Relaxed crystal structures

Cd2AlAsS2 (R3m), relaxed in r2SCAN+rVV10:
{"group": "R3m", "cell": {"a": 4.063, "c": 30.283}, "sites": [["Al", "3a", 0, 0, 0], ["S", "3a", 0, 0, 0.0762], ["Cd", "3a", 0, 0, 0.7748], ["S", "3a", 0, 0, 0.8565], ["Cd", "3a", 0, 0, 0.2231], ["As", "3a", 0, 0, 0.3093]]}

Cd2AlSbSe2 (R3m), relaxed in r2SCAN+rVV10:
{"group": "R3m", "cell": {"a": 4.321, "c": 31.797}, "sites": [["Al", "3a", 0, 0, 0], ["Se", "3a", 0, 0, 0.0769], ["Cd", "3a", 0, 0, 0.773], ["Se", "3a", 0, 0, 0.8547], ["Cd", "3a", 0, 0, 0.2187], ["Sb", "3a", 0, 0, 0.3063]]}

Cd2AlAsS2 (R3m), relaxed in r2SCAN+rVV10:
{"group": "R3m", "cell": {"a": 4.155, "c": 29.728}, "sites": [["Al", "3a", 0, 0, 0], ["As", "3a", 0, 0, 0.0779], ["Cd", "3a", 0, 0, 0.7713], ["S", "3a", 0, 0, 0.8599], ["Cd", "3a", 0, 0, 0.2164], ["S", "3a", 0, 0, 0.306]]}

Cd2AlAsS2 (R3m), relaxed in r2SCAN+rVV10:
{"group": "R3m", "cell": {"a": 8.124, "c": 30.455}, "sites": [["Al", "3a", 0, 0, 0], ["Al", "9b", 0.501, 0.499, -0.0015], ["As", "3a", 0, 0, 0.0772], ["S", "9b", 0.4963, 0.5037, 0.0729], ["Cd", "3a", 0, 0, 0.7679], ["Cd", "9b", 0.498, 0.502, 0.7746], ["S", "3a", 0, 0, 0.8505], ["S", "9b", 0.5032, 0.4968, 0.857], ["Cd", "3a", 0, 0, 0.2145], ["Cd", "9b", 0.5043, 0.4957, 0.2211], ["S", "3a", 0, 0, 0.308], ["As", "9b", 0.5015, 0.4985, 0.3063]]}

CaCd7Al4As4S8 (R3m), relaxed in r2SCAN+rVV10:
{"group": "R3m", "cell": {"a": 8.152, "c": 30.589}, "sites": [["Al", "3a", 0, 0, 0], ["Al", "9b", 0.4981, 0.5019, -0.0007], ["S", "3a", 0, 0, 0.0761], ["S", "9b", 0.4946, 0.5054, 0.0745], ["Ca", "3a", 0, 0, 0.7769], ["Cd", "9b", 0.5005, 0.4995, 0.7747], ["S", "3a", 0, 0, 0.8624], ["S", "9b", 0.5011, 0.4989, 0.8559], ["Cd", "3a", 0, 0, 0.2211], ["Cd", "9b", 0.4981, 0.5019, 0.2247], ["As", "3a", 0, 0, 0.3064], ["As", "9b", 0.4994, 0.5006, 0.3101]]}

NaCd6Al5As4S8 (R3m), relaxed in r2SCAN+rVV10:
{"group": "R3m", "cell": {"a": 8.104, "c": 30.067}, "sites": [["Al", "3a", 0, 0, 0], ["Al", "9b", 0.4968, 0.5032, -0.0011], ["S", "3a", 0, 0, 0.0765], ["S", "9b", 0.4931, 0.5069, 0.0741], ["Na", "3a", 0, 0, 0.769], ["Cd", "9b", 0.5004, 0.4996, 0.7739], ["S", "3a", 0, 0, 0.8545], ["S", "9b", 0.4884, 0.5116, 0.8585], ["Al", "3a", 0, 0, 0.2173], ["Cd", "9b", 0.5074, 0.4926, 0.2242], ["As", "3a", 0, 0, 0.2999], ["As", "9b", 0.4995, 0.5005, 0.3099]]}

YbCd7Al4As4S8 (R3m), relaxed in r2SCAN+rVV10:
{"group": "R3m", "cell": {"a": 8.148, "c": 30.57}, "sites": [["Al", "3a", 0, 0, 0], ["Al", "9b", 0.4985, 0.5015, -0.0007], ["S", "3a", 0, 0, 0.076], ["S", "9b", 0.4949, 0.5051, 0.0748], ["Yb", "3a", 0, 0, 0.7754], ["Cd", "9b", 0.4997, 0.5003, 0.7751], ["S", "3a", 0, 0, 0.8605], ["S", "9b", 0.5009, 0.4991, 0.8563], ["Cd", "3a", 0, 0, 0.2215], ["Cd", "9b", 0.4988, 0.5012, 0.2244], ["As", "3a", 0, 0, 0.307], ["As", "9b", 0.4996, 0.5004, 0.3098]]}

CaCd7Al4As4S8 (R3m), relaxed in r2SCAN+rVV10:
{"group": "R3m", "cell": {"a": 8.001, "c": 29.688}, "sites": [["Al", "3a", 0, 0, 0], ["Al", "9b", 0.4994, 0.5006, 0], ["S", "3a", 0, 0, 0.0771], ["S", "9b", 0.5006, 0.4994, 0.0761], ["Ca", "3a", 0, 0, 0.7918], ["Cd", "9b", 0.5018, 0.4982, 0.7801], ["S", "3a", 0, 0, 0.5101], ["S", "9b", 0.5022, 0.4978, 0.5126], ["Cd", "3a", 0, 0, 0.2209], ["Cd", "9b", 0.4979, 0.5021, 0.2203], ["As", "3a", 0, 0, 0.3068], ["As", "9b", 0.4998, 0.5002, 0.3069]]}

CaCdAlAsS2 (R3m), relaxed in r2SCAN+rVV10:
{"group": "R3m", "cell": {"a": 4.035, "c": 30.081}, "sites": [["Al", "3a", 0, 0, 0], ["S", "3a", 0, 0, 0.0745], ["Ca", "3a", 0, 0, 0.7869], ["S", "3a", 0, 0, 0.5135], ["Cd", "3a", 0, 0, 0.2224], ["As", "3a", 0, 0, 0.3071]]}

CaCd7Al4As4S8 (Cm), relaxed in r2SCAN+rVV10:
{"group": "Cm", "cell": {"a": 13.774, "b": 8.066, "c": 11.012, "beta": 115.91}, "sites": [["Al", "2a", 0, 0, 0], ["Al", "2a", 0.4975, 0, -0.0002], ["Al", "4b", 0.2498, 0.2505, 0.0009], ["S", "2a", 0.0845, 0, 0.2312], ["S", "2a", 0.5742, 0, 0.2273], ["S", "4b", 0.3301, 0.2583, 0.2296], ["Ca", "2a", 0.7905, 0, 0.3772], ["Cd", "2a", 0.2918, 0, 0.3329], ["Cd", "4b", 0.0366, 0.2479, 0.341], ["S", "2a", 0.501, 0, 0.5327], ["S", "2a", 1.012, 0, 0.5425], ["S", "4b", 0.7535, 0.2491, 0.5384], ["Cd", "2a", 0.2208, 0, 0.6634], ["Cd", "2a", 0.715, 0, 0.662], ["Cd", "4b", 0.4696, 0.2478, 0.6617], ["As", "2a", 0.3033, 0, 0.9212], ["As", "2a", 0.8048, 0, 0.9215], ["As", "4b", 0.5544, 0.2491, 0.9216]]}

CaCd7Al8As8S8 (R3m), relaxed in r2SCAN+rVV10:
{"group": "R3m", "cell": {"a": 7.996, "c": 79.119}, "sites": [["Al", "3a", 0, 0, 0], ["Al", "9b", 0.4998, 0.5002, -0.0004], ["S", "3a", 0, 0, 0.0289], ["S", "9b", 0.5002, 0.4998, 0.0282], ["Ca", "3a", 0, 0, 0.7132], ["Cd", "9b", 0.502, 0.498, 0.7091], ["S", "3a", 0, 0, 0.3991], ["S", "9b", 0.5025, 0.4975, 0.4003], ["Cd", "3a", 0, 0, 0.0829], ["Cd", "9b", 0.4977, 0.5023, 0.0824], ["As", "3a", 0, 0, 0.1152], ["As", "9b", 0.4995, 0.5005, 0.1148], ["Al", "3a", 0, 0, 0.7914], ["Al", "9b", 0.5, 0.5, 0.7919], ["As", "3a", 0, 0, 0.8226], ["As", "9b", 0.5, 0.5, 0.8231], ["Al", "3a", 0, 0, 0.1666], ["Al", "9b", 0.5008, 0.4992, 0.1664], ["S", "3a", 0, 0, 0.1954], ["S", "9b", 0.4996, 0.5004, 0.1949], ["Ca", "3a", 0, 0, 0.5467], ["Cd", "9b", 0.4982, 0.5018, 0.5424], ["S", "3a", 0, 0, 0.8992], ["S", "9b", 0.4973, 0.5027, 0.9004], ["Cd", "3a", 0, 0, 0.2497], ["Cd", "9b", 0.5023, 0.4977, 0.249], ["As", "3a", 0, 0, 0.2821], ["As", "9b", 0.5003, 0.4997, 0.2815], ["Al", "3a", 0, 0, 0.6249], ["Al", "9b", 0.4995, 0.5005, 0.6251], ["As", "3a", 0, 0, 0.656], ["As", "9b", 0.4994, 0.5006, 0.6562]]}

CaCd11Al12As12S12 (R3m), relaxed in r2SCAN+rVV10:
{"group": "R3m", "cell": {"a": 8.03, "c": 59.544}, "sites": [["Al", "3a", 0, 0, 0], ["Al", "9b", 0.4994, 0.5006, -0.0004], ["S", "3a", 0, 0, 0.0384], ["S", "9b", 0.5007, 0.4993, 0.0376], ["Ca", "3a", 0, 0, 0.7287], ["Cd", "9b", 0.5021, 0.4979, 0.7227], ["S", "3a", 0, 0, 0.4208], ["S", "9b", 0.5024, 0.4976, 0.4224], ["Cd", "3a", 0, 0, 0.1098], ["Cd", "9b", 0.4976, 0.5024, 0.1091], ["As", "3a", 0, 0, 0.1529], ["As", "9b", 0.4996, 0.5004, 0.1523], ["Al", "3a", 0, 0, 0.8317], ["Al", "9b", 0.5002, 0.4998, 0.8322], ["S", "3a", 0, 0, 0.87], ["S", "9b", 0.5004, 0.4996, 0.8704], ["Cd", "3a", 0, 0, 0.5554], ["Cd", "9b", 0.4996, 0.5004, 0.5551], ["As", "3a", 0, 0, 0.5987], ["As", "9b", 0.4998, 0.5002, 0.5983], ["Al", "3a", 0, 0, 0.278], ["Al", "9b", 0.5003, 0.4997, 0.2784], ["As", "3a", 0, 0, 0.3194], ["As", "9b", 0.5002, 0.4998, 0.3199]]}

CaCd3Zn4Al4As4S8 (R3m), relaxed in r2SCAN:
{"group": "R3m", "cell": {"a": 7.897, "c": 28.872}, "sites": [["Al", "3a", 0, 0, 0], ["Al", "9b", 0.4994, 0.5006, 0.0003], ["S", "3a", 0, 0, 0.0799], ["S", "9b", 0.5027, 0.4973, 0.0791], ["Ca", "3a", 0, 0, 0.7986], ["Cd", "9b", 0.5024, 0.4976, 0.7837], ["S", "3a", 0, 0, 0.5211], ["S", "9b", 0.5018, 0.4982, 0.5234], ["Zn", "3a", 0, 0, 0.2224], ["Zn", "9b", 0.4975, 0.5025, 0.2224], ["As", "3a", 0, 0, 0.3053], ["As", "9b", 0.4997, 0.5003, 0.3055]]}

Ca7Cd25Al16As16S32 (R3m), relaxed in r2SCAN+rVV10:
{"group": "R3m", "cell": {"a": 16.04, "c": 29.824}, "sites": [["Al", "3a", 0, 0, 0], ["Al", "9b", 0.5001, 0.4999, -0.0015], ["Al", "9b", 0.2499, 0.7501, -0.0013], ["Al", "9b", 0.7504, 0.2496, -0.0017], ["Al", "18c", 0.25, -0.0004, -0.0015], ["S", "3a", 0, 0, 0.0749], ["S", "9b", 0.5004, 0.4996, 0.0746], ["S", "9b", 0.2518, 0.7482, 0.0741], ["S", "9b", 0.7497, 0.2503, 0.0743], ["S", "18c", 0.2501, 0.0002, 0.0746], ["Ca", "3a", 0, 0, 0.7902], ["Cd", "9b", 0.5019, 0.4981, 0.7744], ["Ca", "9b", 0.2503, 0.7497, 0.7897], ["Ca", "9b", 0.7507, 0.2493, 0.7897], ["Cd", "18c", 0.2493, -0.0004, 0.7773], ["S", "3a", 0, 0, 0.514], ["S", "9b", 0.4984, 0.5016, 0.5107], ["S", "9b", 0.2489, 0.7511, 0.511], ["S", "9b", 0.7507, 0.2493, 0.513], ["S", "18c", 0.2526, 0.001, 0.5108], ["Cd", "3a", 0, 0, 0.2208], ["Cd", "9b", 0.5, 0.5, 0.2192], ["Cd", "9b", 0.2468, 0.7532, 0.2198], ["Cd", "9b", 0.7497, 0.2503, 0.2196], ["Cd", "18c", 0.2528, 0.002, 0.2197], ["As", "3a", 0, 0, 0.3063], ["As", "9b", 0.5002, 0.4998, 0.3054], ["As", "9b", 0.25, 0.75, 0.3057], ["As", "9b", 0.7498, 0.2502, 0.3057], ["As", "18c", 0.25, 0, 0.3056]]}

Cd2AlAsS2 (Pmn21), relaxed in r2SCAN+rVV10:
{"group": "Pmn2_1", "cell": {"a": 4.06, "b": 12.233, "c": 5.807}, "sites": [["Al", "2a", 0, 0.0818, 0], ["As", "2a", 0, 0.9269, 0.7349], ["Cd", "2a", 0, 0.7661, 0.0249], ["S", "2a", 0, 0.2432, 0.7993], ["Cd", "2a", 0, 0.4133, 0.0551], ["S", "2a", 0, 0.584, 0.8116]]}

Cd2AlAsS2 (Imm2), relaxed in r2SCAN+rVV10:
{"group": "Imm2", "cell": {"a": 4.047, "b": 12.105, "c": 5.876}, "sites": [["Cd", "4d", 0, 0.3387, 0], ["Al", "2a", 0, 0, 0.0107], ["As", "2b", 0, 0.5, 0.2856], ["S", "4d", 0, 0.1568, 0.2291]]}
